Relaxed structures: P3121 GaPO4(0001) on P3221 SiO2(10-10)

4 cells of GaPO4(0001) on 3 of SiO2(10-10), with [1-210] along [1-210]; the film is strained by +0.7% and −3.7% in the plane and +1.2% along its normal. The learned potential PET-MAD placed the film on the substrate, for up to three pairs of terminations. DFT then relaxed up to 6 Å on each side of the interface, with the rest of the substrate held and the rest of the film rigid, and the same atoms of each slab alone.

The interface (24 Ga, 186 O, 24 P and 45 Si atoms), relaxed in r2SCAN+rVV10:
279
Lattice="4.874 0 0 0 16.1483 0 0 0 57.6" pbc="T T F"
O 4.473 4.505 7.006
O 4.473 9.888 7.006
O 4.473 15.271 7.006
Si 4.843 3.753 8.258
Si 4.843 9.136 8.258
Si 4.843 14.519 8.258
O 4.135 2.419 8.8
O 4.135 7.802 8.8
O 4.135 13.184 8.8
O 1.075 4.196 9.354
O 1.075 9.578 9.354
O 1.075 14.961 9.354
O 2.128 1.178 9.944
O 2.128 6.56 9.944
O 2.128 11.943 9.944
Si 3.595 1.794 10.189
Si 3.595 7.177 10.189
Si 3.595 12.559 10.189
Si 1.16 5.38 10.465
Si 1.16 10.763 10.465
Si 1.16 16.146 10.465
O 4.555 0.599 10.696
O 4.555 5.982 10.696
O 4.555 11.364 10.696
O 3.562 2.972 11.292
O 3.562 8.355 11.292
O 3.562 13.738 11.292
O 1.696 4.76 11.849
O 1.696 10.143 11.849
O 1.696 15.526 11.849
Si 2.619 3.579 12.452
Si 2.619 8.961 12.452
Si 2.619 14.344 12.452
O 1.676 2.396 13.016
O 1.676 7.778 13.016
O 1.676 13.161 13.016
O 3.544 4.193 13.617
O 3.544 9.575 13.617
O 3.544 14.958 13.617
O 4.529 1.19 14.185
O 4.529 6.573 14.185
O 4.529 11.956 14.185
Si 1.132 1.794 14.411
Si 1.132 7.177 14.411
Si 1.132 12.56 14.411
Si 3.569 0 14.711
Si 3.569 5.383 14.711
Si 3.569 10.765 14.711
O 2.092 0.604 14.937
O 2.092 5.987 14.937
O 2.092 11.37 14.937
O 1.107 2.984 15.505
O 1.107 8.367 15.505
O 1.107 13.75 15.505
O 4.112 4.779 16.103
O 4.112 10.161 16.103
O 4.112 15.544 16.103
Si 0.173 3.588 16.672
Si 0.173 8.971 16.672
Si 0.173 14.354 16.672
O 4.112 2.398 17.24
O 4.112 7.781 17.24
O 4.112 13.164 17.24
O 1.107 4.193 17.838
O 1.107 9.575 17.838
O 1.107 14.958 17.838
O 2.092 1.19 18.406
O 2.092 6.573 18.406
O 2.092 11.956 18.406
Si 3.569 1.794 18.632
Si 3.569 7.177 18.632
Si 3.569 12.56 18.632
Si 1.132 0 18.932
Si 1.132 5.383 18.932
Si 1.132 10.765 18.932
O 4.529 0.604 19.158
O 4.529 5.987 19.158
O 4.529 11.37 19.158
O 3.544 2.984 19.726
O 3.544 8.367 19.726
O 3.544 13.75 19.726
O 1.675 4.779 20.324
O 1.675 10.161 20.324
O 1.675 15.544 20.324
Si 2.61 3.588 20.893
Si 2.61 8.971 20.893
Si 2.61 14.354 20.893
O 1.675 2.398 21.461
O 1.675 7.781 21.461
O 1.675 13.164 21.461
O 3.544 4.193 22.059
O 3.544 9.575 22.059
O 3.544 14.958 22.059
O 4.529 1.19 22.627
O 4.529 6.573 22.627
O 4.529 11.956 22.627
Si 1.132 1.794 22.853
Si 1.132 7.177 22.853
Si 1.132 12.56 22.853
Si 3.555 5.398 23.123
Si 3.587 10.735 23.181
Si 3.566 16.146 23.15
O 2.092 0.606 23.379
O 2.078 5.981 23.375
O 2.12 11.39 23.406
O 1.051 2.971 23.906
O 1.21 8.437 23.892
O 1.081 13.738 24.036
O 4.146 4.83 24.48
O 4.05 15.498 24.548
O 4.106 10.016 24.552
Si 0.185 3.662 25.058
Si 0.27 8.897 25.13
Si 0.099 14.343 25.208
O 4.605 7.471 25.682
O 4.153 13.021 25.706
O 4.021 2.638 25.755
O 1.353 4.262 25.954
O 1.006 9.543 26.416
O 1.821 1.331 26.562
O 0.68 15.128 26.559
O 3.578 5.524 26.934
Si 3.162 2.138 27.029
Si 4.655 6.704 27.119
Si 2.172 4.819 27.212
O 2.798 11.093 27.244
Si 3.767 12.385 27.153
Si 0.77 0.402 27.37
Si 1.336 10.541 27.621
O 4.191 1.054 27.702
O 1.174 6.02 27.693
O 0.29 11.762 27.752
O 2.882 13.598 27.796
O 2.637 3.398 27.942
O 4.264 7.828 28.201
O 1.469 0.348 28.887
O 1.441 9.765 29.112
Ga 2.728 13.916 29.508
O 4.076 5.377 29.69
Ga 3.919 7.181 29.817
O 4.495 13.335 29.815
O 2.158 7.579 30.159
P 1.496 8.925 30.416
P 1.395 0.295 30.47
O 1.893 14.982 30.669
O 4.201 3.11 30.812
O 4.834 0.372 30.94
O 0.034 8.492 30.901
O 4.447 11.011 30.856
P 3.774 4.543 30.975
P 4.151 12.467 31.045
O 2.552 12.633 31.107
O 2.277 1.273 31.196
O 2.261 4.647 31.225
O 2.172 9.659 31.561
Ga 3.956 1.552 32.115
O 4.482 5.403 32.077
O 4.7 13.249 32.23
Ga 3.931 9.582 32.288
Ga 1.347 5.384 32.616
Ga 1.607 13.465 32.563
O 4.739 2.812 33.22
O 2.162 6.893 33.2
O 2.224 14.979 33.23
O 4.683 10.867 33.303
O 3.968 8.386 33.749
O 3.962 0.393 33.767
O 1.697 12.392 34.015
O 1.629 4.369 34.069
P 3.138 7.233 34.347
P 0.728 3.18 34.413
P 0.745 11.268 34.424
P 3.191 15.364 34.368
O 1.695 2.075 34.791
O 4.132 6.112 34.791
O 1.695 10.149 34.791
O 4.132 14.187 34.791
O 4.748 3.523 35.621
O 2.311 7.56 35.621
O 4.748 11.597 35.621
O 2.311 15.634 35.621
Ga 1.637 1.032 36.293
Ga 4.074 5.069 36.293
Ga 1.637 9.106 36.293
Ga 4.074 13.143 36.293
O 4.83 0.786 36.947
O 2.393 4.823 36.947
O 4.83 8.86 36.947
O 2.393 12.897 36.947
O 2.617 1.645 37.715
O 0.179 5.682 37.715
O 2.617 9.719 37.715
O 0.179 13.756 37.715
P 4.079 1.43 38.118
P 1.642 5.468 38.118
P 4.079 9.505 38.118
P 1.642 13.542 38.118
O 4.64 2.806 38.498
O 2.203 6.843 38.498
O 4.64 10.88 38.498
O 2.203 14.918 38.498
O 4.243 0.532 39.351
O 1.806 4.569 39.351
O 4.243 8.606 39.351
O 1.806 12.643 39.351
Ga 0.738 3.245 39.987
Ga 3.175 7.282 39.987
Ga 0.738 11.319 39.987
Ga 3.175 15.356 39.987
O 1.787 1.919 40.637
O 4.224 5.956 40.637
O 1.787 9.993 40.637
O 4.224 14.03 40.637
O 4.639 3.667 41.475
O 2.202 7.704 41.475
O 4.639 11.741 41.475
O 2.202 15.778 41.475
P 1.635 1.006 41.858
P 4.072 5.043 41.858
P 1.635 9.08 41.858
P 4.072 13.117 41.858
O 0.164 0.836 42.25
O 2.601 4.873 42.25
O 0.164 8.91 42.25
O 2.601 12.947 42.25
O 2.384 1.602 43.051
O 4.821 5.639 43.051
O 2.384 9.676 43.051
O 4.821 13.713 43.051
Ga 4.075 1.413 43.694
Ga 1.638 5.45 43.694
Ga 4.075 9.488 43.694
Ga 1.638 13.525 43.694
O 4.808 2.947 44.334
O 2.37 6.984 44.334
O 4.808 11.021 44.334
O 2.37 15.058 44.334
O 4.09 0.415 45.229
O 1.653 4.452 45.229
O 4.09 8.489 45.229
O 1.653 12.526 45.229
P 0.778 3.246 45.576
P 3.215 7.283 45.576
P 0.778 11.32 45.576
P 3.215 15.357 45.576
O 4.117 6.142 46.013
O 4.117 14.216 46.013
O 1.669 2.082 46.059
O 1.669 10.156 46.059
O 4.679 3.572 46.687
O 4.679 11.646 46.687
O 2.279 7.566 46.785
O 2.279 15.64 46.785
Ga 1.454 0.921 47.46
Ga 1.454 8.995 47.46
Ga 4.12 5.076 47.56
Ga 4.12 13.15 47.56
O 4.588 0.873 48.101
O 2.41 4.848 48.137
O 4.588 8.947 48.101
O 2.41 12.922 48.137
O 0.272 5.843 48.843
O 0.272 13.917 48.843
O 2.428 1.717 49.105
O 4.455 3.236 49.063
O 2.428 9.791 49.105
O 4.455 11.31 49.063
P 4.013 1.765 49.215
P 4.013 9.839 49.215
P 1.735 5.642 49.309
P 1.735 13.716 49.309
O 2.377 6.889 49.746
O 2.377 14.963 49.746
Ga 1.111 2.925 50.126
Ga 1.111 10.999 50.126
O 1.733 4.533 50.517
O 1.733 12.607 50.517
O 4.732 1.475 50.567
O 4.732 9.549 50.567

The strained slab of P3121 GaPO4(0001) alone (24 Ga, 96 O and 24 P atoms), relaxed in r2SCAN+rVV10:
144
Lattice="4.874 0 0 0 16.1483 0 0 0 34.56" pbc="T T F"
O 1.785 8.903 6.543
O 2.999 16.003 6.545
O 4.159 12.85 6.792
O 4.159 4.973 6.978
Ga 4.214 14.624 7.229
O 0.631 15.882 7.632
P 2.15 15.981 7.829
Ga 4.174 6.63 7.87
P 1.779 8.413 7.912
O 2.387 6.93 8.009
O 4.723 10.72 8.145
O 4.517 2.718 8.236
P 4.223 12.143 8.208
P 4.03 4.139 8.284
O 2.715 14.667 8.444
O 0.248 8.08 8.471
O 2.387 1.026 8.779
O 2.601 4.166 8.85
O 2.85 12.1 8.884
O 0.213 13.238 8.955
O 2.375 9.23 9.062
O 4.807 5.252 9.222
Ga 4.112 9.531 9.648
Ga 3.854 1.529 9.779
Ga 1.85 13.304 9.836
Ga 1.666 5.307 9.955
O 4.689 2.843 10.711
O 2.253 6.839 10.662
O 4.697 10.895 10.701
O 2.087 14.861 10.786
O 3.945 0.3 11.179
O 4.028 8.402 11.248
O 1.612 12.447 11.45
O 1.617 4.374 11.498
P 3.182 7.268 11.823
P 3.12 15.28 11.813
P 0.733 3.199 11.882
P 0.739 11.276 11.857
O 1.693 2.076 12.245
O 4.13 6.113 12.245
O 1.693 10.15 12.245
O 4.13 14.188 12.245
O 4.745 3.524 13.075
O 2.308 7.561 13.075
O 4.745 11.598 13.075
O 2.308 15.635 13.075
Ga 1.635 1.033 13.747
Ga 4.072 5.07 13.747
Ga 1.635 9.107 13.747
Ga 4.072 13.144 13.747
O 4.827 0.787 14.401
O 2.39 4.824 14.401
O 4.827 8.861 14.401
O 2.39 12.898 14.401
O 2.614 1.646 15.169
O 0.177 5.683 15.169
O 2.614 9.72 15.169
O 0.177 13.757 15.169
P 4.077 1.431 15.572
P 1.64 5.468 15.572
P 4.077 9.506 15.572
P 1.64 13.543 15.572
O 4.637 2.807 15.952
O 2.2 6.845 15.952
O 4.637 10.882 15.952
O 2.2 14.919 15.952
O 4.24 0.533 16.805
O 1.803 4.57 16.805
O 4.24 8.607 16.805
O 1.803 12.644 16.805
Ga 0.736 3.246 17.441
Ga 3.173 7.283 17.441
Ga 0.736 11.32 17.441
Ga 3.173 15.357 17.441
O 1.785 1.92 18.091
O 4.222 5.957 18.091
O 1.785 9.994 18.091
O 4.222 14.031 18.091
O 4.637 3.668 18.929
O 2.2 7.705 18.929
O 4.637 11.742 18.929
O 2.2 15.779 18.929
P 1.632 1.007 19.313
P 4.069 5.044 19.313
P 1.632 9.081 19.313
P 4.069 13.118 19.313
O 0.161 0.837 19.704
O 2.598 4.874 19.704
O 0.161 8.911 19.704
O 2.598 12.948 19.704
O 2.382 1.603 20.506
O 4.819 5.64 20.506
O 2.382 9.677 20.506
O 4.819 13.714 20.506
Ga 4.072 1.414 21.148
Ga 1.635 5.452 21.148
Ga 4.072 9.489 21.148
Ga 1.635 13.526 21.148
O 4.805 2.948 21.788
O 2.368 6.985 21.788
O 4.805 11.022 21.788
O 2.368 15.059 21.788
O 4.088 0.416 22.683
O 1.651 4.453 22.683
O 4.088 8.49 22.683
O 1.651 12.527 22.683
P 0.775 3.247 23.03
P 3.212 7.284 23.03
P 0.775 11.321 23.03
P 3.212 15.358 23.03
O 1.666 2.083 23.513
O 4.115 6.143 23.467
O 1.666 10.157 23.513
O 4.115 14.217 23.467
O 4.676 3.573 24.141
O 4.676 11.647 24.141
O 2.276 7.567 24.239
O 2.276 15.641 24.239
Ga 1.451 0.922 24.915
Ga 1.451 8.996 24.915
Ga 4.117 5.077 25.014
Ga 4.117 13.151 25.014
O 4.586 0.874 25.555
O 2.407 4.849 25.591
O 4.586 8.948 25.555
O 2.407 12.923 25.591
O 0.269 5.844 26.297
O 0.269 13.918 26.297
O 4.453 3.237 26.517
O 4.453 11.311 26.517
O 2.425 1.718 26.559
O 2.425 9.792 26.559
P 4.011 1.766 26.669
P 4.011 9.84 26.669
P 1.732 5.643 26.763
P 1.732 13.717 26.763
O 2.375 6.89 27.201
O 2.375 14.964 27.201
Ga 1.108 2.926 27.58
Ga 1.108 11 27.58
O 4.729 1.476 28.021
O 1.73 4.534 27.971
O 4.729 9.55 28.021
O 1.73 12.608 27.971

The interface (24 Ga, 186 O, 24 P and 45 Si atoms), relaxed in r2SCAN+rVV10:
279
Lattice="4.874 0 0 0 16.1483 0 0 0 56" pbc="T T F"
O 0.984 3.945 6.869
O 0.984 9.328 6.869
O 0.984 14.711 6.869
O 2.753 0.761 7.107
O 2.753 6.143 7.107
O 2.753 11.526 7.107
Si 1.468 5.165 7.658
Si 1.468 10.547 7.658
Si 1.468 15.93 7.658
Si 3.839 1.584 7.876
Si 3.839 6.967 7.876
Si 3.839 12.349 7.876
O 0.406 1.032 7.964
O 0.406 6.415 7.964
O 0.406 11.797 7.964
O 3.558 2.802 8.82
O 3.558 8.185 8.82
O 3.558 13.568 8.82
O 1.97 4.863 9.222
O 1.97 10.246 9.222
O 1.97 15.629 9.222
Si 2.636 3.586 9.917
Si 2.636 8.969 9.917
Si 2.636 14.352 9.917
O 1.626 2.469 10.492
O 1.626 7.852 10.492
O 1.626 13.235 10.492
O 3.572 4.16 11.104
O 3.572 9.543 11.104
O 3.572 14.926 11.104
O 4.532 1.18 11.627
O 4.532 6.563 11.627
O 4.532 11.946 11.627
Si 1.129 1.802 11.872
Si 1.129 7.185 11.872
Si 1.129 12.568 11.872
Si 3.569 0 12.173
Si 3.569 5.383 12.173
Si 3.569 10.765 12.173
O 2.092 0.604 12.398
O 2.092 5.987 12.398
O 2.092 11.37 12.398
O 1.107 2.984 12.967
O 1.107 8.367 12.967
O 1.107 13.75 12.967
O 4.112 4.779 13.565
O 4.112 10.161 13.565
O 4.112 15.544 13.565
Si 0.173 3.588 14.133
Si 0.173 8.971 14.133
Si 0.173 14.354 14.133
O 4.112 2.398 14.701
O 4.112 7.781 14.701
O 4.112 13.164 14.701
O 1.107 4.193 15.299
O 1.107 9.575 15.299
O 1.107 14.958 15.299
O 2.092 1.19 15.868
O 2.092 6.573 15.868
O 2.092 11.956 15.868
Si 3.569 1.794 16.093
Si 3.569 7.177 16.093
Si 3.569 12.56 16.093
Si 1.132 0 16.394
Si 1.132 5.383 16.394
Si 1.132 10.765 16.394
O 4.529 0.604 16.619
O 4.529 5.987 16.619
O 4.529 11.37 16.619
O 3.544 2.984 17.188
O 3.544 8.367 17.188
O 3.544 13.75 17.188
O 1.675 4.779 17.786
O 1.675 10.161 17.786
O 1.675 15.544 17.786
Si 2.61 3.588 18.354
Si 2.61 8.971 18.354
Si 2.61 14.354 18.354
O 1.675 2.398 18.922
O 1.675 7.781 18.922
O 1.675 13.164 18.922
O 3.544 4.193 19.52
O 3.544 9.575 19.52
O 3.544 14.958 19.52
O 4.529 1.19 20.089
O 4.529 6.573 20.089
O 4.529 11.956 20.089
Si 1.132 1.794 20.314
Si 1.132 7.177 20.314
Si 1.132 12.56 20.314
Si 3.569 0 20.615
Si 3.569 5.383 20.615
Si 3.569 10.765 20.615
O 2.092 0.604 20.84
O 2.092 5.987 20.84
O 2.092 11.37 20.84
O 1.107 2.984 21.409
O 1.107 8.367 21.409
O 1.107 13.75 21.409
O 4.142 4.771 21.981
O 4.137 10.196 22.008
O 4.132 15.563 22.016
Si 0.151 8.95 22.546
Si 0.23 3.639 22.623
Si 0.178 14.364 22.576
O 4.06 13.203 23.14
O 4.15 2.415 23.178
O 4.039 7.883 23.182
O 1.163 9.535 23.665
O 1.089 4.228 23.84
O 1.917 6.593 23.788
O 1.118 14.889 23.78
O 2.029 11.904 24.256
O 2.244 1.041 24.364
Si 3.34 7.07 24.388
Si 3.682 1.728 24.533
Si 3.494 12.541 24.483
O 4.155 5.688 24.656
Si 1.041 10.728 24.693
Si 0.93 5.705 24.762
O 4.431 11.297 24.935
Si 1.237 16.053 24.909
O 4.672 0.596 25.11
O 0.591 7.266 25.746
O 3.035 8.113 25.661
O 3.442 13.585 25.704
O 3.651 2.85 25.773
O 1.837 5.134 26.055
O 1.26 10.002 26.197
O 1.716 15.37 26.297
Si 1.598 8.282 26.367
Si 2.45 3.757 26.521
O 1.372 2.637 26.736
Si 2.28 13.944 26.784
O 1.183 12.784 26.864
Ga 0.54 11.266 27.535
Ga 4.695 2.426 27.559
O 3.458 3.931 27.888
O 0.076 0.584 28.037
O 1.444 8.242 27.982
O 3.667 11.691 28.022
O 2.951 14.058 28.309
O 2.707 6.157 28.843
O 0.881 10.375 29.073
P 3.502 12.809 29.083
P 3.386 4.937 29.271
P 1.441 8.963 29.343
P 0.717 0.962 29.397
O 0.413 2.486 29.389
O 2.24 0.753 29.553
O 4.849 5.1 29.677
O 4.854 13.2 29.68
O 2.871 9.117 29.811
O 2.58 12.35 30.191
O 2.692 4.02 30.3
O 0.587 8.195 30.343
O 0.075 0.15 30.524
Ga 0.997 4.268 30.945
Ga 3.224 0.355 31.059
Ga 3.808 8.276 31.132
Ga 0.976 12.468 31.052
O 0.326 10.908 31.71
O 2.704 14.881 31.696
O 0.39 2.796 31.81
O 2.899 6.844 31.754
O 1.069 5.378 32.458
O 3.398 1.332 32.594
O 3.525 9.353 32.591
O 1.002 13.386 32.626
P 1.948 6.535 32.927
P 4.34 2.491 32.971
P 4.363 10.574 32.961
P 1.893 14.591 32.969
O 3.428 3.656 33.341
O 0.991 7.694 33.341
O 3.428 11.731 33.341
O 0.991 15.768 33.341
O 0.375 2.209 34.171
O 2.812 6.246 34.171
O 0.375 10.283 34.171
O 2.812 14.32 34.171
Ga 1.049 0.662 34.843
Ga 3.486 4.7 34.843
Ga 1.049 8.737 34.843
Ga 3.486 12.774 34.843
O 2.73 0.909 35.497
O 0.293 4.946 35.497
O 2.73 8.983 35.497
O 0.293 13.02 35.497
O 0.069 0.05 36.265
O 2.506 4.087 36.265
O 0.069 8.124 36.265
O 2.506 12.161 36.265
P 3.48 0.264 36.668
P 1.043 4.301 36.668
P 3.48 8.338 36.668
P 1.043 12.376 36.668
O 0.483 2.925 37.048
O 2.92 6.962 37.048
O 0.483 10.999 37.048
O 2.92 15.037 37.048
O 3.317 1.163 37.901
O 0.88 5.199 37.901
O 3.317 9.237 37.901
O 0.88 13.274 37.901
Ga 4.385 2.487 38.537
Ga 1.948 6.524 38.537
Ga 4.385 10.561 38.537
Ga 1.948 14.598 38.537
O 3.335 3.813 39.187
O 0.898 7.85 39.187
O 3.335 11.887 39.187
O 0.898 15.924 39.187
O 0.483 2.065 40.025
O 2.92 6.102 40.025
O 0.483 10.139 40.025
O 2.92 14.176 40.025
P 1.051 0.689 40.409
P 3.488 4.726 40.409
P 1.051 8.763 40.409
P 3.488 12.8 40.409
O 2.522 0.859 40.8
O 0.085 4.896 40.8
O 2.522 8.933 40.8
O 0.085 12.97 40.8
O 0.301 0.093 41.602
O 2.738 4.13 41.602
O 0.301 8.167 41.602
O 2.738 12.204 41.602
Ga 3.485 0.281 42.244
Ga 1.048 4.318 42.244
Ga 3.485 8.355 42.244
Ga 1.048 12.393 42.244
O 0.315 2.785 42.884
O 2.752 6.822 42.884
O 0.315 10.859 42.884
O 2.752 14.896 42.884
O 3.47 1.279 43.779
O 1.033 5.317 43.779
O 3.47 9.354 43.779
O 1.033 13.391 43.779
P 4.345 2.486 44.126
P 1.908 6.523 44.126
P 4.345 10.56 44.126
P 1.908 14.597 44.126
O 3.443 3.627 44.563
O 1.017 7.687 44.609
O 3.443 11.701 44.563
O 1.017 15.761 44.609
O 2.881 6.197 45.237
O 2.881 14.271 45.237
O 0.407 2.203 45.335
O 0.407 10.277 45.335
Ga 1.232 0.774 46.011
Ga 1.232 8.848 46.011
Ga 3.44 4.693 46.11
Ga 3.44 12.767 46.11
O 2.971 0.822 46.651
O 0.276 4.921 46.687
O 2.971 8.896 46.651
O 0.276 12.995 46.687
O 2.414 3.926 47.393
O 2.414 12 47.393
O 3.104 6.533 47.613
O 3.104 14.607 47.613
O 0.258 8.052 47.655
O 0.258 16.126 47.655
P 3.546 8.004 47.765
P 3.546 16.078 47.765
P 0.951 4.127 47.859
P 0.951 12.201 47.859
O 0.309 2.88 48.296
O 0.309 10.954 48.296
Ga 1.575 6.844 48.676
Ga 1.575 14.918 48.676
O 2.828 0.22 49.117
O 0.953 5.236 49.067
O 2.828 8.294 49.117
O 0.953 13.31 49.067
